Relaxed structures: Ra2SrPo3

Films of Ra2SrPo3 with (10-10) faces were cut to different thicknesses. Each has the bulk's composition, and bare surfaces. Indices refer to the conventional cell of the ordered crystal (P-3m1). On the cubic axes of the simpler crystal in which Sr and Ra aren't told apart, (10-10) is of the type {211}. The in-plane lattice was held at the bulk's, and all atoms relaxed.

Ra2SrPo3 (P-3m1), relaxed in r2SCAN:
{"group": "P-3m1", "cell": {"a": 5.104, "c": 12.533}, "sites": [["Po", "1b", 0, 0, 0.5], ["Po", "2d", "1/3", "2/3", 0.1497], ["Ra", "2d", "1/3", "2/3", 0.6749], ["Sr", "1a", 0, 0, 0]]}

The (10-10) surface of Ra2SrPo3 (P-3m1), 4.4 Å film, relaxed in PBEsol:
6
Lattice="5.0227 0 0 0 12.3267 0 0 0 15.9039" pbc="T T F"
Po 0 1.079 6.031
Ra 0 8.552 7.896
Sr 2.511 0 7.952
Ra 0 3.775 8.008
Po 2.511 6.163 7.952
Po 0 11.248 9.873

The (10-10) surface of Ra2SrPo3 (P-3m1), 4.4 Å film, relaxed in r2SCAN:
6
Lattice="5.1035 0 0 0 12.5315 0 0 0 15.9039" pbc="T T F"
Po 0 1.117 6.034
Ra 0 8.666 7.931
Sr 2.552 0 7.952
Ra 0 3.866 7.973
Po 2.552 6.266 7.952
Po 0 11.414 9.87

The (10-10) surface of Ra2SrPo3 (P-3m1), 8.7 Å film, relaxed in PBEsol:
12
Lattice="5.0227 0 0 0 12.3267 0 0 0 20.2599" pbc="T T F"
Po 0 12.119 6.091
Ra 0 8.717 6.691
Po 2.511 6.627 7.949
Sr 2.511 12.03 8.174
Ra 0 4.226 8.984
Po 0 10.175 9.907
Po 2.511 2.152 10.353
Ra 2.511 8.101 11.276
Sr 0 0.296 12.086
Po 0 5.7 12.31
Ra 2.511 3.609 13.569
Po 2.511 0.208 14.168

The (10-10) surface of Ra2SrPo3 (P-3m1), 8.7 Å film, relaxed in r2SCAN:
12
Lattice="5.1035 0 0 0 12.5315 0 0 0 20.2599" pbc="T T F"
Po 0 12.301 6.034
Ra 0 8.864 6.657
Po 2.552 6.718 7.881
Sr 2.552 12.247 8.128
Ra 0 4.31 8.984
Po 0 10.348 9.929
Po 2.552 2.184 10.331
Ra 2.552 8.221 11.276
Sr 0 0.284 12.132
Po 0 5.814 12.379
Ra 2.552 3.667 13.603
Po 2.552 0.231 14.226

The (10-10) surface of Ra2SrPo3 (P-3m1), 13.1 Å film, relaxed in PBEsol (doubtful: the cell's symmetry or starting geometry may have kept it from a lower structure):
18
Lattice="5.0227 0 0 0 12.3267 0 0 0 24.6158" pbc="T T F"
Po 0 1.28 6.588
Ra 0 8.56 6.695
Po 2.511 6.419 7.639
Sr 2.511 0.108 8.25
Ra 0 3.898 8.999
Po 0 10.371 9.552
Po 2.511 1.986 10.939
Ra 2.511 8.178 10.891
Sr 0 0 12.308
Po 0 6.163 12.308
Ra 2.511 4.149 13.725
Po 2.511 10.341 13.677
Po 0 1.955 15.063
Ra 0 8.429 15.617
Sr 2.511 12.219 16.365
Po 2.511 5.908 16.976
Ra 0 3.766 17.921
Po 0 11.047 18.028

The (10-10) surface of Ra2SrPo3 (P-3m1), 13.1 Å film, relaxed in r2SCAN (doubtful: the cell's symmetry or starting geometry may have kept it from a lower structure):
18
Lattice="5.1035 0 0 0 12.5315 0 0 0 24.6158" pbc="T T F"
Po 0 1.299 6.497
Ra 0 8.667 6.627
Po 2.552 6.512 7.577
Sr 2.552 0.126 8.173
Ra 0 3.95 8.934
Po 0 10.543 9.499
Po 2.552 2.005 10.903
Ra 2.552 8.322 10.885
Sr 0 0 12.308
Po 0 6.266 12.308
Ra 2.552 4.209 13.731
Po 2.552 10.527 13.712
Po 0 1.988 15.116
Ra 0 8.581 15.681
Sr 2.552 12.405 16.442
Po 2.552 6.019 17.039
Ra 0 3.865 17.989
Po 0 11.233 18.119

The (10-10) surface of Ra2SrPo3 (P-3m1), 17.4 Å film, relaxed in PBEsol:
24
Lattice="5.0227 0 0 0 12.3267 0 0 0 28.9717" pbc="T T F"
Po 0 12.163 6.042
Ra 0 8.72 6.652
Po 2.511 6.454 7.781
Sr 2.511 12.17 8.149
Ra 0 4.191 9.196
Po 0 10.327 9.765
Po 2.511 2.031 10.735
Ra 2.511 8.196 10.975
Sr 0 0.087 12.314
Po 0 5.999 12.318
Po 2.511 10.549 13.74
Ra 2.511 3.946 13.819
Po 0 1.778 15.232
Ra 0 8.381 15.153
Po 2.511 6.328 16.654
Sr 2.511 12.239 16.658
Ra 0 4.131 17.997
Po 0 10.296 18.237
Po 2.511 2 19.206
Ra 2.511 8.136 19.776
Sr 0 0.157 20.822
Po 0 5.872 21.191
Ra 2.511 3.607 22.319
Po 2.511 0.164 22.929

The (10-10) surface of Ra2SrPo3 (P-3m1), 17.4 Å film, relaxed in r2SCAN:
24
Lattice="5.1035 0 0 0 12.5315 0 0 0 28.9717" pbc="T T F"
Po 0 12.366 5.917
Ra 0 8.873 6.532
Po 2.552 6.564 7.664
Sr 2.552 12.372 8.033
Ra 0 4.268 9.106
Po 0 10.498 9.695
Po 2.552 2.049 10.655
Ra 2.552 8.34 10.92
Sr 0 0.07 12.282
Po 0 6.118 12.279
Ra 2.552 4.019 13.779
Po 2.552 10.71 13.754
Po 0 1.822 15.218
Ra 0 8.513 15.193
Po 2.552 6.413 16.692
Sr 2.552 12.461 16.69
Ra 0 4.191 18.052
Po 0 10.482 18.317
Po 2.552 2.034 19.277
Ra 2.552 8.264 19.866
Sr 0 0.159 20.939
Po 0 5.967 21.307
Ra 2.552 3.658 22.439
Po 2.552 0.166 23.055
